Relaxed structures from a DFT study of O at the Σ3 (112)[1-10] symmetric tilt grain boundary in bcc Mo

They can include metastable forms and reference structures, such as a clean host or a free molecule. Learned potentials proposed many of the starting structures, and made any amorphous part.

A periodic cell (120 Mo and 1 O atoms), relaxed in r2SCAN with the first 18 atoms held:
121
Lattice="8.9117 0 0 4.4559 8.186 0 0 0 25.8702" pbc="T T T"
Mo 2.228 0.467 0
Mo 6.684 0.467 0
Mo 2.228 3.196 0
Mo 6.684 3.196 0
Mo 6.684 5.924 0
Mo 11.14 5.924 0
Mo 4.456 2.271 1.358
Mo 8.912 2.271 1.358
Mo 4.456 5 1.358
Mo 8.912 5 1.358
Mo 4.456 7.728 1.358
Mo 8.912 7.728 1.358
Mo 4.456 2.271 24.513
Mo 8.912 2.271 24.513
Mo 4.456 5 24.513
Mo 8.912 5 24.513
Mo 4.456 7.728 24.513
Mo 8.912 7.728 24.513
Mo 2.232 1.377 2.609
Mo 6.689 1.377 2.608
Mo 6.689 4.107 2.609
Mo 11.142 4.105 2.608
Mo 6.687 6.838 2.607
Mo 11.145 6.835 2.607
Mo 4.464 0.459 3.89
Mo 8.918 0.458 3.898
Mo 4.462 3.188 3.892
Mo 8.92 3.186 3.895
Mo 4.463 5.914 3.892
Mo 8.919 5.916 3.893
Mo 2.239 2.285 5.175
Mo 6.693 2.287 5.173
Mo 6.692 5.017 5.164
Mo 11.154 5.02 5.172
Mo 6.691 7.746 5.173
Mo 11.154 7.747 5.173
Mo 8.934 6.85 6.449
Mo 4.469 1.392 6.455
Mo 8.927 1.389 6.47
Mo 4.469 4.116 6.461
Mo 8.929 4.11 6.456
Mo 4.469 6.854 6.475
Mo 2.248 3.216 7.742
Mo 6.701 3.219 7.745
Mo 6.708 5.937 7.724
Mo 2.243 0.489 7.755
Mo 6.71 0.494 7.75
Mo 11.165 5.948 7.752
Mo 4.449 2.318 9.034
Mo 4.466 5.043 9.029
Mo 8.98 5.043 8.996
Mo 8.944 7.785 9.007
Mo 8.915 2.336 9.053
Mo 4.452 7.792 9.055
Mo 6.863 6.747 10.215
Mo 6.651 1.438 10.319
Mo 2.24 1.462 10.308
Mo 6.665 4.143 10.315
Mo 11.16 4.137 10.315
Mo 11.143 6.895 10.34
O 5.403 7.675 11.158
Mo 4.434 0.52 11.574
Mo 4.423 3.252 11.595
Mo 8.892 3.409 11.575
Mo 4.41 5.932 11.606
Mo 8.935 6.023 11.566
Mo 8.71 0.939 11.821
Mo 2.212 2.248 12.969
Mo 6.582 2.256 13.021
Mo 6.665 4.95 12.971
Mo 11.108 5 12.96
Mo 6.643 7.684 12.982
Mo 11.064 7.69 12.989
Mo 4.387 0.391 14.294
Mo 4.414 3.142 14.302
Mo 8.874 3.105 14.28
Mo 4.412 5.85 14.303
Mo 8.867 5.844 14.294
Mo 8.857 0.385 14.364
Mo 6.649 6.772 15.547
Mo 2.194 1.317 15.574
Mo 6.635 1.319 15.582
Mo 11.097 4.037 15.565
Mo 6.647 4.051 15.572
Mo 11.088 6.768 15.57
Mo 4.42 2.237 16.848
Mo 8.877 2.235 16.846
Mo 8.874 4.962 16.842
Mo 8.876 7.691 16.846
Mo 4.425 4.968 16.85
Mo 4.421 7.685 16.856
Mo 2.2 0.419 18.125
Mo 6.655 0.422 18.133
Mo 2.199 3.153 18.128
Mo 6.655 3.151 18.131
Mo 6.655 5.879 18.133
Mo 11.108 5.876 18.128
Mo 4.432 1.336 19.413
Mo 8.889 1.337 19.413
Mo 4.432 4.064 19.414
Mo 8.888 4.064 19.412
Mo 4.432 6.793 19.415
Mo 8.889 6.791 19.411
Mo 2.21 2.25 20.703
Mo 6.665 2.25 20.704
Mo 6.665 4.98 20.704
Mo 11.122 4.979 20.704
Mo 6.666 7.709 20.704
Mo 11.121 7.708 20.703
Mo 4.443 0.431 21.979
Mo 8.899 0.432 21.981
Mo 4.444 3.16 21.979
Mo 8.899 3.16 21.979
Mo 4.442 5.889 21.98
Mo 8.899 5.889 21.979
Mo 2.222 1.364 23.265
Mo 6.678 1.364 23.263
Mo 6.678 4.092 23.264
Mo 11.133 4.091 23.264
Mo 6.677 6.821 23.263
Mo 11.134 6.82 23.264

A periodic cell (119 Mo and 1 O atoms), relaxed in r2SCAN with the first 18 atoms held:
120
Lattice="8.9117 0 0 4.4559 8.186 0 0 0 25.8702" pbc="T T T"
Mo 2.228 0.467 0
Mo 6.684 0.467 0
Mo 2.228 3.196 0
Mo 6.684 3.196 0
Mo 6.684 5.924 0
Mo 11.14 5.924 0
Mo 4.456 2.271 1.358
Mo 8.912 2.271 1.358
Mo 4.456 5 1.358
Mo 8.912 5 1.358
Mo 4.456 7.728 1.358
Mo 8.912 7.728 1.358
Mo 4.456 2.271 24.513
Mo 8.912 2.271 24.513
Mo 4.456 5 24.513
Mo 8.912 5 24.513
Mo 4.456 7.728 24.513
Mo 8.912 7.728 24.513
Mo 2.227 1.363 2.613
Mo 6.684 1.363 2.613
Mo 2.226 4.091 2.612
Mo 6.684 4.091 2.612
Mo 6.684 6.82 2.61
Mo 11.139 6.82 2.61
Mo 4.455 0.431 3.901
Mo 8.909 0.426 3.904
Mo 4.454 3.157 3.901
Mo 8.91 3.159 3.899
Mo 4.454 5.886 3.899
Mo 8.909 5.886 3.901
Mo 2.223 2.246 5.177
Mo 6.683 2.247 5.178
Mo 6.677 4.979 5.178
Mo 11.141 4.979 5.177
Mo 6.681 7.705 5.18
Mo 11.136 7.705 5.181
Mo 4.453 1.328 6.478
Mo 8.909 1.331 6.469
Mo 4.453 4.053 6.476
Mo 8.909 4.051 6.48
Mo 4.454 6.794 6.481
Mo 8.91 6.787 6.468
Mo 6.685 5.874 7.745
Mo 11.134 5.874 7.746
Mo 2.227 0.425 7.762
Mo 6.68 0.425 7.761
Mo 2.22 3.145 7.753
Mo 6.686 3.145 7.754
Mo 4.452 4.95 9.027
Mo 8.908 4.959 9.039
Mo 8.907 7.681 9.043
Mo 4.452 2.22 9.057
Mo 8.907 2.198 9.074
Mo 4.451 7.687 9.055
Mo 2.211 1.298 10.334
Mo 6.691 1.299 10.335
Mo 2.217 4.019 10.314
Mo 6.684 4.02 10.314
Mo 6.674 6.767 10.29
Mo 11.138 6.767 10.288
Mo 4.448 5.84 11.507
Mo 4.45 0.362 11.599
Mo 4.45 3.14 11.575
Mo 8.906 3.099 11.572
Mo 8.906 5.825 11.585
O 4.448 7.521 12.771
Mo 2.243 2.258 12.898
Mo 6.654 2.256 12.898
Mo 6.69 4.954 12.904
Mo 11.115 4.956 12.904
Mo 6.615 7.678 12.877
Mo 11.193 7.678 12.878
Mo 4.448 0.503 14.27
Mo 8.905 0.648 14.313
Mo 4.448 3.238 14.291
Mo 8.905 3.262 14.286
Mo 4.449 5.959 14.28
Mo 8.904 6.009 14.269
Mo 2.219 1.415 15.54
Mo 6.68 1.415 15.54
Mo 6.676 4.143 15.53
Mo 11.136 4.143 15.531
Mo 6.679 6.872 15.526
Mo 11.132 6.873 15.527
Mo 4.452 2.333 16.821
Mo 8.907 2.352 16.842
Mo 4.451 5.054 16.838
Mo 8.908 5.072 16.823
Mo 4.452 7.783 16.793
Mo 8.907 7.794 16.817
Mo 2.224 0.503 18.099
Mo 6.68 0.504 18.1
Mo 2.224 3.23 18.107
Mo 6.68 3.231 18.107
Mo 6.679 5.963 18.1
Mo 11.137 5.963 18.101
Mo 4.452 1.403 19.398
Mo 8.908 1.398 19.395
Mo 4.452 4.133 19.398
Mo 8.908 4.138 19.402
Mo 4.453 6.861 19.4
Mo 8.909 6.862 19.396
Mo 2.223 2.3 20.687
Mo 6.682 2.3 20.686
Mo 6.68 5.028 20.687
Mo 11.137 5.029 20.687
Mo 6.68 7.756 20.686
Mo 11.136 7.756 20.686
Mo 4.454 0.468 21.967
Mo 8.91 0.469 21.97
Mo 4.454 3.195 21.969
Mo 8.91 3.194 21.967
Mo 4.454 5.926 21.968
Mo 8.91 5.925 21.971
Mo 2.227 1.382 23.257
Mo 6.683 1.382 23.257
Mo 6.683 4.111 23.257
Mo 11.14 4.111 23.257
Mo 6.684 6.84 23.256
Mo 11.139 6.84 23.256

A periodic cell (120 Mo and 1 O atoms), relaxed in r2SCAN with the first 18 atoms held:
121
Lattice="8.9117 0 0 4.4559 8.186 0 0 0 25.8702" pbc="T T T"
Mo 2.228 0.467 0
Mo 6.684 0.467 0
Mo 2.228 3.196 0
Mo 6.684 3.196 0
Mo 6.684 5.924 0
Mo 11.14 5.924 0
Mo 4.456 2.271 1.358
Mo 8.912 2.271 1.358
Mo 4.456 5 1.358
Mo 8.912 5 1.358
Mo 4.456 7.728 1.358
Mo 8.912 7.728 1.358
Mo 4.456 2.271 24.513
Mo 8.912 2.271 24.513
Mo 4.456 5 24.513
Mo 8.912 5 24.513
Mo 4.456 7.728 24.513
Mo 8.912 7.728 24.513
Mo 2.227 1.382 2.596
Mo 6.683 1.376 2.604
Mo 6.683 4.106 2.604
Mo 11.139 4.121 2.589
Mo 6.682 6.828 2.606
Mo 11.138 6.835 2.611
Mo 4.457 0.457 3.886
Mo 8.906 0.457 3.885
Mo 4.464 3.189 3.889
Mo 8.898 3.19 3.89
Mo 4.454 5.909 3.894
Mo 8.91 5.909 3.894
Mo 2.224 2.334 5.097
Mo 6.682 7.732 5.142
Mo 6.681 2.274 5.177
Mo 6.681 5.005 5.189
Mo 11.137 5.015 5.177
Mo 11.136 7.732 5.174
Mo 4.471 1.384 6.442
Mo 8.892 1.383 6.442
Mo 4.456 4.104 6.47
Mo 8.906 4.105 6.47
Mo 4.447 6.827 6.46
Mo 8.913 6.827 6.46
Mo 2.227 0.652 7.502
Mo 2.224 3.215 7.75
Mo 6.681 0.424 7.78
Mo 6.681 3.179 7.763
Mo 6.68 5.882 7.766
Mo 11.137 5.908 7.771
Mo 4.458 2.255 9.038
Mo 8.902 2.255 9.037
Mo 4.442 4.97 9.075
Mo 8.916 4.97 9.076
Mo 4.444 7.707 9.063
O 6.676 7.658 9.06
Mo 8.915 7.708 9.063
Mo 6.678 1.298 10.337
Mo 2.222 4.021 10.348
Mo 11.133 6.787 10.325
Mo 2.222 1.322 10.352
Mo 6.678 3.993 10.368
Mo 6.677 6.558 10.675
Mo 4.457 0.392 11.614
Mo 8.896 0.393 11.614
Mo 4.449 3.109 11.612
Mo 8.903 3.109 11.614
Mo 4.41 5.824 11.64
Mo 8.942 5.824 11.639
Mo 2.218 2.187 12.956
Mo 6.674 2.185 12.967
Mo 11.13 4.925 12.97
Mo 6.673 7.65 13.016
Mo 11.13 7.656 12.976
Mo 6.675 4.876 13.066
Mo 4.45 0.404 14.33
Mo 8.9 0.406 14.331
Mo 4.436 3.125 14.33
Mo 8.915 3.125 14.33
Mo 4.455 5.855 14.341
Mo 8.895 5.856 14.341
Mo 2.221 1.31 15.587
Mo 6.676 1.308 15.578
Mo 2.221 4.037 15.58
Mo 6.677 4.027 15.584
Mo 6.676 6.769 15.606
Mo 11.133 6.762 15.577
Mo 4.448 2.238 16.864
Mo 8.908 2.239 16.864
Mo 4.449 4.966 16.867
Mo 8.907 4.966 16.867
Mo 4.448 7.698 16.866
Mo 8.908 7.698 16.866
Mo 2.223 0.424 18.145
Mo 6.679 0.421 18.137
Mo 6.679 3.148 18.14
Mo 2.224 3.151 18.14
Mo 6.679 5.877 18.142
Mo 11.135 5.879 18.14
Mo 4.451 1.335 19.426
Mo 8.909 1.335 19.426
Mo 4.451 4.064 19.426
Mo 8.909 4.064 19.426
Mo 4.451 6.793 19.425
Mo 8.909 6.793 19.426
Mo 2.224 2.249 20.712
Mo 6.68 2.249 20.71
Mo 6.681 4.978 20.712
Mo 11.136 4.978 20.711
Mo 6.68 7.706 20.712
Mo 11.136 7.707 20.711
Mo 4.454 0.432 21.986
Mo 8.91 0.432 21.986
Mo 4.454 3.161 21.985
Mo 8.909 3.16 21.985
Mo 4.454 5.89 21.986
Mo 8.909 5.889 21.986
Mo 2.227 1.364 23.269
Mo 6.683 1.362 23.269
Mo 2.227 4.092 23.267
Mo 6.683 4.092 23.268
Mo 6.683 6.82 23.269
Mo 11.139 6.82 23.268

A periodic cell (119 Mo and 1 O atoms), relaxed in r2SCAN with the first 18 atoms held:
120
Lattice="8.9117 0 0 4.4559 8.186 0 0 0 25.8702" pbc="T T T"
Mo 2.228 0.467 0
Mo 6.684 0.467 0
Mo 2.228 3.196 0
Mo 6.684 3.196 0
Mo 6.684 5.924 0
Mo 11.14 5.924 0
Mo 4.456 2.271 1.358
Mo 8.912 2.271 1.358
Mo 4.456 5 1.358
Mo 8.912 5 1.358
Mo 4.456 7.728 1.358
Mo 8.912 7.728 1.358
Mo 4.456 2.271 24.513
Mo 8.912 2.271 24.513
Mo 4.456 5 24.513
Mo 8.912 5 24.513
Mo 4.456 7.728 24.513
Mo 8.912 7.728 24.513
Mo 2.227 1.388 2.622
Mo 6.684 1.392 2.619
Mo 6.684 4.119 2.618
Mo 11.139 4.119 2.617
Mo 6.684 6.846 2.617
Mo 11.139 6.847 2.619
Mo 4.454 0.485 3.906
Mo 8.911 0.486 3.906
Mo 4.453 3.213 3.904
Mo 8.911 3.213 3.904
Mo 4.459 5.943 3.904
Mo 8.906 5.943 3.904
Mo 2.225 2.32 5.186
Mo 6.681 2.319 5.194
Mo 6.682 5.045 5.196
Mo 11.137 5.043 5.199
Mo 6.682 7.781 5.202
Mo 11.138 7.776 5.186
Mo 4.455 1.439 6.477
Mo 8.909 1.439 6.478
Mo 4.45 4.163 6.473
Mo 8.913 4.163 6.473
Mo 4.451 6.887 6.468
Mo 8.913 6.887 6.468
Mo 2.225 0.535 7.771
Mo 6.681 0.528 7.767
Mo 2.226 3.247 7.8
Mo 6.682 3.262 7.781
Mo 6.682 5.996 7.779
Mo 11.137 5.998 7.773
Mo 4.453 2.378 9.049
Mo 8.909 2.377 9.048
Mo 4.454 5.105 9.045
Mo 8.908 5.105 9.046
Mo 4.452 7.841 9.021
Mo 8.91 7.841 9.021
Mo 6.679 1.444 10.342
Mo 6.679 4.197 10.332
Mo 11.135 4.177 10.329
Mo 6.679 6.962 10.314
Mo 11.135 6.905 10.353
O 2.222 0.652 11.45
Mo 4.368 0.644 11.546
Mo 8.985 0.646 11.547
Mo 4.455 3.341 11.547
Mo 8.897 3.34 11.547
Mo 4.451 6.066 11.58
Mo 8.902 6.065 11.579
Mo 2.219 2.217 12.895
Mo 6.674 2.172 12.941
Mo 11.131 7.687 12.949
Mo 6.675 4.92 12.965
Mo 11.131 4.941 12.955
Mo 6.675 7.537 13.068
Mo 4.452 0.322 14.269
Mo 8.898 0.323 14.27
Mo 4.432 3.053 14.265
Mo 8.918 3.053 14.264
Mo 4.436 5.774 14.29
Mo 8.915 5.775 14.29
Mo 2.221 1.243 15.529
Mo 6.676 1.263 15.54
Mo 2.221 3.976 15.545
Mo 6.677 3.978 15.546
Mo 11.133 6.716 15.546
Mo 6.676 6.7 15.589
Mo 4.448 2.183 16.819
Mo 8.908 2.183 16.82
Mo 4.446 4.906 16.831
Mo 8.91 4.907 16.83
Mo 4.45 7.643 16.828
Mo 8.906 7.643 16.828
Mo 2.223 0.384 18.117
Mo 6.68 0.381 18.112
Mo 2.223 3.104 18.108
Mo 6.679 3.109 18.114
Mo 6.679 5.836 18.12
Mo 11.135 5.836 18.111
Mo 4.451 1.301 19.398
Mo 8.907 1.301 19.398
Mo 4.451 4.028 19.4
Mo 8.909 4.028 19.399
Mo 4.452 6.759 19.401
Mo 8.908 6.759 19.401
Mo 2.224 2.224 20.695
Mo 6.68 2.224 20.692
Mo 6.68 4.953 20.694
Mo 11.136 4.952 20.692
Mo 6.68 7.682 20.696
Mo 11.136 7.681 20.693
Mo 4.454 0.415 21.973
Mo 8.908 0.415 21.974
Mo 4.452 3.143 21.973
Mo 8.908 3.143 21.973
Mo 4.453 5.871 21.973
Mo 8.909 5.871 21.973
Mo 2.226 1.354 23.259
Mo 6.683 1.352 23.258
Mo 2.227 4.082 23.26
Mo 6.683 4.081 23.259
Mo 6.683 6.811 23.258
Mo 11.138 6.811 23.259

A periodic cell (119 Mo and 1 O atoms), relaxed in r2SCAN with the first 18 atoms held:
120
Lattice="8.9117 0 0 4.4559 8.186 0 0 0 25.8702" pbc="T T T"
Mo 2.228 0.467 0
Mo 6.684 0.467 0
Mo 2.228 3.196 0
Mo 6.684 3.196 0
Mo 6.684 5.924 0
Mo 11.14 5.924 0
Mo 4.456 2.271 1.358
Mo 8.912 2.271 1.358
Mo 4.456 5 1.358
Mo 8.912 5 1.358
Mo 4.456 7.728 1.358
Mo 8.912 7.728 1.358
Mo 4.456 2.271 24.513
Mo 8.912 2.271 24.513
Mo 4.456 5 24.513
Mo 8.912 5 24.513
Mo 4.456 7.728 24.513
Mo 8.912 7.728 24.513
Mo 2.228 1.372 2.615
Mo 6.684 1.373 2.615
Mo 6.683 4.101 2.612
Mo 11.139 4.1 2.614
Mo 6.684 6.83 2.616
Mo 11.139 6.83 2.613
Mo 8.91 0.45 3.898
Mo 4.455 0.451 3.898
Mo 4.454 3.178 3.901
Mo 8.911 3.178 3.901
Mo 4.454 5.906 3.9
Mo 8.91 5.906 3.9
Mo 2.225 2.268 5.184
Mo 6.681 2.274 5.183
Mo 6.682 5 5.184
Mo 11.137 5.005 5.183
Mo 6.681 7.729 5.185
Mo 11.137 7.73 5.184
Mo 4.454 1.369 6.477
Mo 8.91 1.369 6.476
Mo 4.454 4.098 6.469
Mo 8.91 4.099 6.468
Mo 4.461 6.832 6.47
Mo 8.903 6.832 6.471
Mo 2.226 0.469 7.777
Mo 6.682 0.456 7.763
Mo 2.226 3.194 7.759
Mo 6.682 3.189 7.768
Mo 6.682 5.918 7.773
Mo 11.138 5.92 7.769
Mo 4.455 2.284 9.04
Mo 8.907 2.284 9.04
Mo 4.448 5.025 9.034
Mo 8.913 5.024 9.034
Mo 4.457 7.741 9.052
Mo 8.904 7.742 9.051
Mo 6.679 1.339 10.326
Mo 2.223 4.074 10.325
Mo 6.679 4.078 10.335
Mo 6.679 6.819 10.34
Mo 11.135 6.819 10.344
Mo 2.221 1.378 10.361
Mo 4.478 3.19 11.54
Mo 8.875 3.193 11.542
Mo 4.434 0.483 11.596
Mo 8.92 0.484 11.596
Mo 4.437 5.912 11.588
Mo 8.917 5.912 11.587
Mo 6.675 2.214 12.948
Mo 11.133 4.798 12.901
Mo 6.674 7.689 12.934
Mo 11.132 7.653 12.943
Mo 6.674 4.985 12.953
O 2.22 2.985 14.02
Mo 4.392 3.095 14.218
Mo 8.958 3.095 14.218
Mo 4.462 0.365 14.26
Mo 8.89 0.365 14.261
Mo 4.443 5.85 14.302
Mo 8.908 5.851 14.301
Mo 2.221 1.324 15.45
Mo 6.677 1.343 15.525
Mo 6.678 4.033 15.517
Mo 6.677 6.788 15.541
Mo 11.132 6.797 15.542
Mo 11.132 4.164 15.687
Mo 4.449 2.26 16.812
Mo 8.908 2.259 16.813
Mo 4.461 4.989 16.833
Mo 8.896 4.989 16.833
Mo 4.458 7.725 16.822
Mo 8.901 7.725 16.821
Mo 2.224 0.449 18.09
Mo 6.68 0.448 18.102
Mo 2.224 3.166 18.119
Mo 6.679 3.171 18.101
Mo 6.681 5.903 18.103
Mo 11.135 5.93 18.14
Mo 4.453 1.355 19.392
Mo 8.907 1.356 19.392
Mo 4.454 4.084 19.399
Mo 8.906 4.084 19.399
Mo 4.461 6.817 19.397
Mo 8.899 6.816 19.398
Mo 2.225 2.257 20.692
Mo 6.68 2.265 20.686
Mo 6.68 4.992 20.692
Mo 11.136 4.995 20.694
Mo 6.68 7.724 20.692
Mo 11.136 7.731 20.697
Mo 4.454 0.442 21.971
Mo 8.909 0.442 21.971
Mo 4.452 3.17 21.969
Mo 8.909 3.17 21.97
Mo 4.453 5.9 21.971
Mo 8.909 5.899 21.971
Mo 2.227 1.372 23.258
Mo 6.683 1.37 23.259
Mo 6.682 4.098 23.256
Mo 11.139 4.098 23.258
Mo 6.684 6.827 23.256
Mo 11.139 6.826 23.26

A periodic cell (120 Mo and 1 O atoms), relaxed in r2SCAN with the first 18 atoms held:
121
Lattice="8.9117 0 0 4.4559 8.186 0 0 0 25.8702" pbc="T T T"
Mo 2.228 0.467 0
Mo 6.684 0.467 0
Mo 2.228 3.196 0
Mo 6.684 3.196 0
Mo 6.684 5.924 0
Mo 11.14 5.924 0
Mo 4.456 2.271 1.358
Mo 8.912 2.271 1.358
Mo 4.456 5 1.358
Mo 8.912 5 1.358
Mo 4.456 7.728 1.358
Mo 8.912 7.728 1.358
Mo 4.456 2.271 24.513
Mo 8.912 2.271 24.513
Mo 4.456 5 24.513
Mo 8.912 5 24.513
Mo 4.456 7.728 24.513
Mo 8.912 7.728 24.513
Mo 2.227 1.371 2.606
Mo 6.683 1.371 2.607
Mo 6.683 4.1 2.606
Mo 11.137 4.1 2.606
Mo 6.683 6.829 2.607
Mo 11.138 6.828 2.606
Mo 4.453 0.448 3.891
Mo 8.908 0.447 3.888
Mo 4.453 3.174 3.888
Mo 8.909 3.174 3.893
Mo 4.453 5.901 3.89
Mo 8.909 5.903 3.892
Mo 2.223 2.267 5.167
Mo 6.68 2.267 5.167
Mo 6.678 4.996 5.166
Mo 11.137 4.996 5.166
Mo 6.68 7.726 5.167
Mo 11.135 7.726 5.167
Mo 4.452 6.824 6.448
Mo 8.907 6.816 6.45
Mo 4.452 1.358 6.452
Mo 8.908 1.361 6.458
Mo 4.451 4.087 6.454
Mo 8.907 4.088 6.455
Mo 2.224 0.451 7.741
Mo 6.681 0.45 7.741
Mo 2.223 3.182 7.741
Mo 6.68 3.182 7.742
Mo 6.684 5.91 7.739
Mo 11.132 5.911 7.738
Mo 4.451 2.267 9.031
Mo 8.907 2.274 9.026
Mo 4.45 5.023 8.984
Mo 8.906 5 9.026
Mo 4.451 7.737 9.024
Mo 8.906 7.717 9.017
Mo 2.217 1.348 10.304
Mo 6.681 1.348 10.304
Mo 6.678 4.085 10.301
Mo 11.132 4.086 10.301
Mo 6.67 6.799 10.311
Mo 11.141 6.799 10.311
Mo 4.448 0.349 11.522
Mo 4.449 3.313 11.458
Mo 8.904 0.46 11.574
Mo 8.905 3.151 11.594
Mo 4.448 5.928 11.558
Mo 8.904 5.889 11.574
O 4.451 1.926 12.937
Mo 2.216 2.215 12.938
Mo 6.679 2.214 12.938
Mo 6.676 4.963 12.939
Mo 11.131 4.963 12.938
Mo 6.641 7.661 12.938
Mo 11.163 7.658 12.938
Mo 4.447 0.345 14.349
Mo 8.904 0.454 14.299
Mo 8.904 3.144 14.277
Mo 4.448 5.921 14.315
Mo 8.902 5.885 14.298
Mo 4.447 3.308 14.419
Mo 2.217 1.346 15.569
Mo 6.68 1.345 15.569
Mo 6.678 4.082 15.573
Mo 11.13 4.083 15.573
Mo 6.669 6.796 15.563
Mo 11.14 6.797 15.562
Mo 4.45 2.263 16.843
Mo 8.905 2.27 16.847
Mo 8.906 4.995 16.847
Mo 4.451 7.734 16.849
Mo 4.449 5.021 16.889
Mo 8.905 7.715 16.856
Mo 2.223 0.447 18.132
Mo 6.679 0.446 18.132
Mo 2.222 3.179 18.131
Mo 6.679 3.178 18.131
Mo 6.683 5.906 18.133
Mo 11.131 5.908 18.134
Mo 4.452 1.356 19.421
Mo 8.908 1.359 19.415
Mo 4.451 4.085 19.419
Mo 8.907 4.086 19.417
Mo 4.451 6.822 19.424
Mo 8.907 6.814 19.422
Mo 2.223 2.266 20.705
Mo 6.68 2.266 20.705
Mo 6.678 4.995 20.706
Mo 11.137 4.995 20.706
Mo 6.681 7.725 20.705
Mo 11.136 7.725 20.705
Mo 4.453 0.446 21.98
Mo 8.909 0.445 21.984
Mo 4.453 3.172 21.984
Mo 8.909 3.173 21.978
Mo 4.453 5.9 21.982
Mo 8.909 5.901 21.979
Mo 2.227 1.369 23.265
Mo 6.684 1.369 23.265
Mo 6.683 4.098 23.266
Mo 11.138 4.098 23.265
Mo 6.684 6.827 23.265
Mo 11.138 6.827 23.265

A periodic cell (120 Mo and 1 O atoms), relaxed in r2SCAN with the first 18 atoms held:
121
Lattice="8.9117 0 0 4.4559 8.186 0 0 0 25.8702" pbc="T T T"
Mo 2.228 0.467 0
Mo 6.684 0.467 0
Mo 2.228 3.196 0
Mo 6.684 3.196 0
Mo 6.684 5.924 0
Mo 11.14 5.924 0
Mo 4.456 2.271 1.358
Mo 8.912 2.271 1.358
Mo 4.456 5 1.358
Mo 8.912 5 1.358
Mo 4.456 7.728 1.358
Mo 8.912 7.728 1.358
Mo 4.456 2.271 24.513
Mo 8.912 2.271 24.513
Mo 4.456 5 24.513
Mo 8.912 5 24.513
Mo 4.456 7.728 24.513
Mo 8.912 7.728 24.513
Mo 2.227 1.371 2.606
Mo 6.682 1.371 2.606
Mo 6.682 4.1 2.606
Mo 11.139 4.1 2.606
Mo 6.683 6.828 2.607
Mo 11.139 6.828 2.606
Mo 4.454 0.446 3.893
Mo 8.909 0.446 3.888
Mo 4.453 3.175 3.892
Mo 8.909 3.173 3.89
Mo 4.453 5.906 3.891
Mo 8.909 5.904 3.888
Mo 2.222 2.268 5.166
Mo 6.681 2.268 5.166
Mo 6.679 4.998 5.167
Mo 11.136 4.997 5.167
Mo 6.68 7.725 5.167
Mo 11.134 7.725 5.167
Mo 4.452 4.088 6.45
Mo 8.908 4.096 6.448
Mo 4.452 1.36 6.455
Mo 8.907 1.359 6.454
Mo 4.452 6.816 6.452
Mo 8.908 6.819 6.458
Mo 2.224 0.454 7.742
Mo 6.679 0.455 7.741
Mo 2.228 3.183 7.739
Mo 6.676 3.184 7.738
Mo 6.681 5.909 7.741
Mo 11.136 5.909 7.741
Mo 4.451 2.272 9.026
Mo 8.906 2.296 8.984
Mo 4.451 4.99 9.017
Mo 8.907 5.01 9.024
Mo 4.451 7.725 9.031
Mo 8.907 7.733 9.026
Mo 2.222 1.358 10.301
Mo 6.677 1.359 10.301
Mo 6.685 4.072 10.311
Mo 11.126 4.072 10.311
Mo 6.681 6.807 10.304
Mo 11.129 6.807 10.303
Mo 8.904 0.586 11.458
Mo 4.448 5.808 11.522
Mo 4.449 0.424 11.594
Mo 4.448 3.162 11.574
Mo 8.904 3.201 11.558
Mo 8.904 5.919 11.574
Mo 2.22 2.235 12.939
Mo 6.675 2.235 12.938
Mo 6.707 4.931 12.938
Mo 11.098 4.932 12.938
O 4.445 7.384 12.937
Mo 6.68 7.674 12.938
Mo 11.129 7.672 12.938
Mo 4.448 0.417 14.277
Mo 4.447 3.157 14.298
Mo 8.904 3.194 14.315
Mo 4.447 5.803 14.349
Mo 8.904 5.912 14.299
Mo 8.903 0.581 14.419
Mo 2.222 1.355 15.573
Mo 6.675 1.355 15.573
Mo 6.684 4.069 15.562
Mo 11.125 4.069 15.563
Mo 6.68 6.804 15.569
Mo 11.128 6.804 15.57
Mo 4.45 2.268 16.847
Mo 8.907 5.006 16.849
Mo 4.451 7.721 16.843
Mo 8.905 7.729 16.847
Mo 8.906 2.293 16.889
Mo 4.45 4.987 16.856
Mo 2.224 0.451 18.131
Mo 6.678 0.451 18.131
Mo 2.227 3.179 18.133
Mo 6.675 3.18 18.134
Mo 6.679 5.904 18.131
Mo 11.135 5.905 18.132
Mo 4.452 1.358 19.417
Mo 8.907 1.357 19.419
Mo 4.451 4.086 19.422
Mo 8.907 4.094 19.424
Mo 4.452 6.814 19.421
Mo 8.908 6.817 19.415
Mo 2.222 2.267 20.706
Mo 6.681 2.267 20.706
Mo 6.68 4.997 20.705
Mo 11.137 4.997 20.705
Mo 6.68 7.724 20.705
Mo 11.135 7.724 20.705
Mo 4.453 0.445 21.978
Mo 8.909 0.444 21.984
Mo 4.453 3.173 21.979
Mo 8.909 3.172 21.982
Mo 4.453 5.904 21.98
Mo 8.909 5.903 21.983
Mo 2.228 1.37 23.266
Mo 6.682 1.37 23.265
Mo 6.682 4.098 23.265
Mo 11.139 4.099 23.265
Mo 6.684 6.827 23.265
Mo 11.139 6.827 23.265
